Relaxed structures: Pm-3m Na3OCl(110) on P31c Si3N4(10-10)

3 cells of Na3OCl(110) on 2 of Si3N4(10-10), with [1-11] along [1-210]; the film is strained by +3.4% and +0.9% in the plane and −1.2% along its normal. The learned potential PET-MAD placed the film on the substrate, for up to three pairs of terminations. DFT then relaxed up to 6 Å on each side of the interface, with the rest of the substrate held and the rest of the film rigid, and the same atoms of each slab alone.

The interface (18 Cl, 96 N, 54 Na, 18 O and 72 Si atoms), relaxed in r2SCAN+rVV10:
258
Lattice="0 7.7442 0 -11.2272 0 0 0 0 51.2" pbc="T T F"
Si -5.657 0.753 6.611
Si -0.044 0.753 6.611
N -9.63 1.053 6.753
N -4.016 1.053 6.753
N -9.039 3.832 6.888
N -3.425 3.832 6.888
N -6.952 1.631 7.083
N -1.338 1.631 7.083
N -11.148 6.882 7.103
N -5.534 6.882 7.103
Si -8.588 2.337 7.235
Si -2.974 2.337 7.235
N -8.276 6.314 7.46
N -2.663 6.314 7.46
Si -9.547 7.311 7.713
Si -3.933 7.311 7.713
Si -8.569 4.718 8.203
Si -2.955 4.718 8.203
Si -6.773 6.425 8.222
Si -1.159 6.425 8.222
Si -6.821 1.581 8.901
Si -1.208 1.581 8.901
N -6.881 4.861 8.899
N -1.267 4.861 8.899
N -8.334 2.305 9.052
N -2.721 2.305 9.052
N -11.06 2.429 9.39
N -5.447 2.429 9.39
N -9.642 7.73 9.383
N -6.766 7.704 9.397
N -4.028 7.73 9.383
N -1.152 7.704 9.397
N -9.76 4.974 9.517
N -4.146 4.974 9.517
Si -5.645 4.106 9.828
Si -0.031 4.106 9.828
Si -9.627 1.611 9.914
Si -4.014 1.611 9.914
Si -9.611 6.413 10.467
Si -3.997 6.413 10.467
Si -6.785 7.4 11.069
Si -1.172 7.4 11.069
N -11.004 6.506 11.488
N -8.209 6.502 11.465
N -5.39 6.506 11.488
N -2.595 6.502 11.465
N -9.697 1.687 11.636
N -4.083 1.687 11.636
N -5.929 3.872 11.56
N -0.316 3.872 11.56
N -6.89 1.158 11.941
N -1.277 1.158 11.941
Si -5.615 2.301 12.211
Si -0.001 2.301 12.211
Si -5.615 5.221 12.595
Si -0.001 5.221 12.595
Si -8.422 1.349 12.761
Si -2.808 1.349 12.761
Si -8.422 6.173 13.145
Si -2.808 6.173 13.145
N -9.697 5.03 13.415
N -4.083 5.03 13.415
N -6.89 5.559 13.72
N -1.277 5.559 13.72
N -8.736 0 13.796
N -3.123 0 13.796
N -8.203 2.628 13.919
N -2.589 2.628 13.919
N -11.009 2.664 13.898
N -5.396 2.664 13.898
Si -9.587 3.558 14.332
Si -3.973 3.558 14.332
Si -6.78 2.557 14.91
Si -1.166 2.557 14.91
Si -8.422 0.222 15.482
Si -2.808 0.222 15.482
Si -6.78 5.501 15.453
Si -1.166 5.501 15.453
N -6.89 1.028 15.726
N -1.277 1.028 15.726
N -9.584 3.872 16.031
N -6.777 3.872 16.031
N -3.97 3.872 16.031
N -1.163 3.872 16.031
N -8.203 6.324 16.01
N -2.589 6.324 16.01
N -11.009 6.324 16.052
N -5.396 6.324 16.052
N -9.697 1.028 16.337
N -4.083 1.028 16.337
Si -5.615 0.222 16.581
Si -0.001 0.222 16.581
Si -9.587 5.501 16.61
Si -3.973 5.501 16.61
Si -9.587 2.557 17.153
Si -3.973 2.557 17.153
Si -6.78 3.558 17.731
Si -1.166 3.558 17.731
N -11.009 2.628 18.144
N -5.396 2.628 18.144
N -8.203 2.664 18.165
N -2.589 2.664 18.165
N -5.929 0 18.267
N -0.316 0 18.267
N -9.697 5.559 18.342
N -4.083 5.559 18.342
N -6.89 5.03 18.647
N -1.277 5.03 18.647
Si -5.615 6.173 18.918
Si -0.001 6.173 18.918
Si -5.615 1.349 19.302
Si -0.001 1.349 19.302
Si -8.422 5.221 19.468
Si -2.808 5.221 19.468
Si -8.422 2.301 19.851
Si -2.808 2.301 19.851
N -9.697 1.158 20.122
N -4.083 1.158 20.122
N -6.866 1.721 20.432
N -1.258 1.721 20.429
N -8.717 3.884 20.531
N -3.111 3.885 20.537
N -11.014 6.514 20.6
N -8.193 6.502 20.591
N -5.4 6.511 20.604
N -2.585 6.509 20.583
Si -9.587 7.407 21.01
Si -3.976 7.41 21.011
Si -6.798 6.425 21.613
Si -1.189 6.434 21.604
Si -6.787 1.632 22.159
Si -1.179 1.633 22.157
Si -8.431 4.11 22.243
Si -2.815 4.117 22.25
N -6.926 4.969 22.568
N -1.321 4.983 22.552
N -6.835 0.002 22.691
N -1.239 0.003 22.684
N -8.209 2.454 22.685
N -2.606 2.456 22.703
N -9.554 7.711 22.681
N -3.956 7.724 22.684
N -11.088 2.312 22.995
N -5.487 2.317 23.04
Si -9.555 1.583 23.227
N -9.656 4.874 23.195
N -4.017 4.895 23.243
Si -3.944 1.585 23.264
Si -5.708 4.693 23.832
Si -0.11 4.72 23.825
Si -9.582 6.462 23.872
Si -3.967 6.511 23.9
Si -6.826 7.365 24.377
Si -1.195 7.358 24.37
N -11.125 6.326 24.591
N -5.52 6.327 24.61
Si -5.751 2.218 24.831
Si -0.118 2.273 24.789
N -9.689 1.648 24.97
N -4.098 1.593 25.015
N -8.351 6.802 25.017
N -2.746 6.883 25.061
N -6.046 3.793 25.226
N -0.525 3.808 25.163
N -1.213 1.067 25.308
N -6.93 1.068 25.35
Si -8.616 0.622 25.845
Na -2.589 4.467 25.802
Si -2.859 0.763 25.902
Na -8.255 3.664 26.138
Na -5.66 5.544 26.811
O -9.165 0.387 27.321
O -2.882 0.93 27.483
Na -0.251 0.853 27.514
Na -8.402 6.027 27.716
Na -5.519 2.741 27.798
O -7.039 4.364 28.114
Cl -3.373 4.877 28.346
Cl -10.569 3.314 28.372
Cl -6.279 0.164 28.495
Na -3.726 7.588 29.313
Na -9.022 0.501 29.531
Na -1.952 2.829 29.474
Na -8.114 3.267 29.627
Na -0.312 5.424 29.665
Na -5.906 5.441 29.757
Cl -0.799 0.298 30.393
Cl -8.812 5.696 31.11
Na -6.467 0.55 31.177
O -8.539 1.717 31.239
Na -10.512 2.846 31.189
O -1.134 4.149 31.227
Na -3.099 5.232 31.247
O -4.738 6.739 31.238
Cl -4.767 2.892 31.376
Na -9.48 0.326 32.77
Na -3.866 0.326 32.77
Na -7.609 2.908 32.77
Na -1.995 2.908 32.77
Na -5.737 5.489 32.77
Na -0.124 5.489 32.77
Cl -6.673 0.326 34.318
Na -1.06 0.326 34.318
O -2.931 1.617 34.318
Cl -10.415 2.908 34.318
Na -4.802 2.908 34.318
O -6.673 4.198 34.318
Na -8.544 5.489 34.318
Cl -2.931 5.489 34.318
O -10.415 6.78 34.318
Na -9.48 0.326 35.866
Na -3.866 0.326 35.866
Na -7.609 2.908 35.866
Na -1.995 2.908 35.866
Na -5.737 5.489 35.866
Na -0.124 5.489 35.866
Na -6.673 0.326 37.414
Cl -1.06 0.326 37.414
O -8.544 1.617 37.414
Na -10.415 2.908 37.414
Cl -4.802 2.908 37.414
O -1.06 4.198 37.414
Cl -8.544 5.489 37.414
Na -2.931 5.489 37.414
O -4.802 6.78 37.414
Na -9.48 0.326 38.963
Na -3.866 0.326 38.963
Na -7.609 2.908 38.963
Na -1.995 2.908 38.963
Na -5.737 5.489 38.963
Na -0.124 5.489 38.963
Cl -6.667 0.321 40.442
Cl -10.41 2.902 40.442
Cl -2.925 5.484 40.442
Na -1.052 0.338 40.529
O -2.942 1.601 40.545
Na -4.794 2.92 40.529
O -6.684 4.182 40.545
Na -8.537 5.501 40.529
O -10.427 6.764 40.545
Na -4.039 0.071 41.761
Na -7.781 2.653 41.761
Na -0.296 5.234 41.761
Na -9.611 0.143 42.321
Na -2.126 2.724 42.321
Na -5.869 5.306 42.321
Cl -1.074 0.335 43.615
O -8.514 1.661 43.583
Cl -4.816 2.917 43.615
O -1.029 4.243 43.583
Cl -8.559 5.498 43.615
O -4.771 6.824 43.583
Na -6.827 0.107 43.689
Na -10.569 2.689 43.689
Na -3.084 5.27 43.689
Na -3.669 0.615 44.603
Na -7.412 3.197 44.603
Na -11.154 5.778 44.603

The strained slab of Pm-3m Na3OCl(110) alone (18 Cl, 54 Na and 18 O atoms), relaxed in r2SCAN+rVV10:
90
Lattice="0 7.7442 0 -11.2272 0 0 0 0 30.72" pbc="T T F"
Na -9.258 0.646 6.623
Na -1.774 3.227 6.623
Na -5.516 5.808 6.623
Na -1.189 0.136 7.535
Na -4.931 2.717 7.535
Na -8.673 5.299 7.535
Cl -6.663 0.366 7.614
O -2.875 1.691 7.643
Cl -10.405 2.947 7.614
O -6.617 4.273 7.643
Cl -2.92 5.529 7.614
O -10.36 6.854 7.643
Na -3.971 0.175 8.908
Na -7.714 2.756 8.908
Na -0.229 5.337 8.908
Na -9.625 0.101 9.464
Na -2.14 2.683 9.464
Na -5.882 5.264 9.464
Na -6.641 0.367 10.697
O -8.529 1.63 10.684
Na -10.383 2.948 10.697
O -1.045 4.212 10.684
Na -2.898 5.529 10.697
O -4.787 6.793 10.684
Cl -1.028 0.352 10.788
Cl -4.77 2.934 10.788
Cl -8.513 5.515 10.788
Na -9.455 0.356 12.264
Na -3.841 0.356 12.264
Na -7.584 2.937 12.264
Na -1.97 2.937 12.264
Na -5.712 5.518 12.264
Na -0.099 5.518 12.264
Cl -6.648 0.356 13.812
Na -1.034 0.356 13.812
O -2.906 1.646 13.812
Cl -10.39 2.937 13.812
Na -4.777 2.937 13.812
O -6.648 4.228 13.812
Na -8.519 5.518 13.812
Cl -2.906 5.518 13.812
O -10.39 6.809 13.812
Na -9.455 0.356 15.36
Na -3.841 0.356 15.36
Na -7.584 2.937 15.36
Na -1.97 2.937 15.36
Na -5.712 5.518 15.36
Na -0.099 5.518 15.36
Na -6.648 0.356 16.908
Cl -1.034 0.356 16.908
O -8.519 1.646 16.908
Na -10.39 2.937 16.908
Cl -4.777 2.937 16.908
O -1.034 4.228 16.908
Cl -8.519 5.518 16.908
Na -2.906 5.518 16.908
O -4.777 6.809 16.908
Na -9.455 0.356 18.457
Na -3.841 0.356 18.457
Na -7.584 2.937 18.457
Na -1.97 2.937 18.457
Na -5.712 5.518 18.457
Na -0.099 5.518 18.457
Cl -6.642 0.35 19.936
Cl -10.385 2.932 19.936
Cl -2.9 5.513 19.936
Na -1.027 0.368 20.023
O -2.917 1.63 20.039
Na -4.769 2.949 20.023
O -6.659 4.211 20.039
Na -8.512 5.53 20.023
O -10.401 6.793 20.039
Na -4.014 0.101 21.255
Na -7.756 2.682 21.255
Na -0.271 5.264 21.255
Na -9.586 0.172 21.815
Na -2.101 2.754 21.815
Na -5.844 5.335 21.815
Cl -1.049 0.364 23.109
O -8.489 1.69 23.077
Cl -4.791 2.946 23.109
O -1.004 4.272 23.077
Cl -8.534 5.527 23.109
O -4.746 6.853 23.077
Na -6.801 0.137 23.183
Na -10.544 2.718 23.183
Na -3.059 5.299 23.183
Na -3.644 0.645 24.097
Na -7.387 3.226 24.097
Na -11.129 5.807 24.097
